Relaxed structures: Fm-3m Pt(110) on P6/mmm YbSi2(10-11)

4 cells of Pt(110) on 2 of YbSi2(10-11), with [1-10] along [2-1-1-3]; the film is strained by +4.1% and −4.8% in the plane and +1.0% along its normal. The learned potential PET-MAD placed the film on the substrate, for up to three pairs of terminations. DFT then relaxed up to 6 Å on each side of the interface, with the rest of the substrate held and the rest of the film rigid, and the same atoms of each slab alone.

The interface (36 Pt, 20 Si and 10 Yb atoms), relaxed in r2SCAN+rVV10:
66
Lattice="1.9981 5.4352 0 -7.9922 0 0 0 0 38.4" pbc="T T F"
Si -5.996 4.422 6.909
Si -2 4.422 6.909
Yb -3.998 2.106 7.513
Yb -0.002 2.106 7.513
Si -3.995 5.156 7.883
Si 0.001 5.156 7.883
Si -5.995 1.137 9.727
Si -1.999 1.137 9.727
Yb -5.994 4.264 10.183
Yb -1.998 4.264 10.183
Si -3.995 1.916 10.603
Si 0.001 1.916 10.603
Si -3.996 3.378 12.417
Si 0 3.378 12.417
Yb -5.994 1.028 12.862
Yb -1.998 1.028 12.862
Si -5.994 4.113 13.306
Si -1.998 4.113 13.306
Si 0.063 0.223 15.02
Si -4.043 0.257 14.998
Yb -3.957 3.294 15.403
Yb -0.008 3.274 15.437
Si -1.992 0.792 16
Si -5.978 1.129 16.029
Si -1.918 2.494 17.562
Si -5.403 2.896 17.876
Yb -2.201 5.192 18.106
Yb 0.116 0.489 18.168
Si 0.89 3.565 19.324
Si -3.452 2.194 19.395
Pt -5.712 1.45 19.903
Pt -1.179 2.709 19.955
Pt -4.617 4.195 20.022
Pt -2.177 0.104 20.143
Pt 0.148 0.743 21.535
Pt -2.434 4.854 21.532
Pt -3.384 2.112 21.707
Pt 1.083 3.45 21.653
Pt -2.144 0.066 23.032
Pt -5.658 1.419 23.017
Pt -1.148 2.8 23.023
Pt -4.654 4.173 23.013
Pt 0.093 0.756 24.411
Pt -3.406 2.117 24.433
Pt 1.092 3.471 24.428
Pt -2.412 4.834 24.408
Pt -2.157 0.075 25.832
Pt -5.654 1.434 25.832
Pt -1.158 2.793 25.832
Pt -4.655 4.152 25.832
Pt 0.091 0.755 27.206
Pt -3.405 2.114 27.206
Pt 1.09 3.473 27.206
Pt -2.406 4.831 27.206
Pt -2.155 0.076 28.616
Pt -5.652 1.435 28.616
Pt -1.157 2.794 28.616
Pt -4.653 4.152 28.616
Pt 0.097 0.756 30.093
Pt -3.4 2.115 30.093
Pt 1.096 3.473 30.093
Pt -2.401 4.832 30.093
Pt -2.149 0.078 31.326
Pt -5.646 1.437 31.326
Pt -1.15 2.796 31.326
Pt -4.647 4.154 31.326

The slab of P6/mmm YbSi2(10-11) alone (20 Si and 10 Yb atoms), relaxed in r2SCAN+rVV10:
30
Lattice="1.9981 5.4352 0 -7.9922 0 0 0 0 25.6" pbc="T T F"
Si -5.996 4.422 6.841
Si -2 4.422 6.841
Yb -3.998 2.106 7.444
Yb -0.002 2.106 7.444
Si -3.995 5.156 7.815
Si 0.001 5.156 7.815
Si -5.995 1.137 9.659
Si -1.999 1.137 9.659
Yb -5.994 4.264 10.115
Yb -1.998 4.264 10.115
Si -3.995 1.916 10.535
Si 0.001 1.916 10.535
Si -3.996 3.378 12.349
Si 0 3.378 12.349
Yb -5.994 1.028 12.794
Yb -1.998 1.028 12.794
Si -5.994 4.113 13.238
Si -1.998 4.113 13.238
Si -4.004 0.219 14.975
Si -0.008 0.219 14.975
Yb -4.002 3.327 15.379
Yb -0.006 3.327 15.379
Si -6.001 1.052 15.795
Si -2.005 1.052 15.795
Si -6.008 2.336 17.802
Si -2.012 2.336 17.802
Yb -4.01 0.093 17.918
Yb -0.014 0.093 17.918
Si -4.008 3.378 18.491
Si -0.012 3.378 18.491

The strained slab of Fm-3m Pt(110) alone (36 Pt atoms), relaxed in r2SCAN+rVV10:
36
Lattice="1.9981 5.4352 0 -7.9922 0 0 0 0 25.6" pbc="T T F"
Pt -5.688 1.338 7.348
Pt -1.192 2.697 7.348
Pt -4.689 4.056 7.348
Pt -0.194 5.415 7.348
Pt 0.056 0.658 8.577
Pt -3.44 2.017 8.577
Pt 1.055 3.376 8.577
Pt -2.441 4.735 8.577
Pt -5.688 1.337 10.053
Pt -1.193 2.696 10.053
Pt -4.689 4.054 10.053
Pt -0.194 5.413 10.053
Pt 0.056 0.657 11.412
Pt -3.441 2.016 11.412
Pt 1.055 3.375 11.412
Pt -2.441 4.734 11.412
Pt -5.688 1.337 12.808
Pt -1.193 2.695 12.808
Pt -4.689 4.054 12.808
Pt -0.194 5.413 12.808
Pt 0.056 0.657 14.181
Pt -3.44 2.016 14.181
Pt 1.055 3.375 14.181
Pt -2.441 4.734 14.181
Pt -5.687 1.337 15.592
Pt -1.191 2.696 15.592
Pt -4.688 4.055 15.592
Pt -0.192 5.414 15.592
Pt 0.062 0.658 17.069
Pt -3.435 2.017 17.069
Pt 1.061 3.376 17.069
Pt -2.436 4.735 17.069
Pt -5.681 1.339 18.302
Pt -1.185 2.698 18.302
Pt -4.682 4.057 18.302
Pt -0.186 5.416 18.302
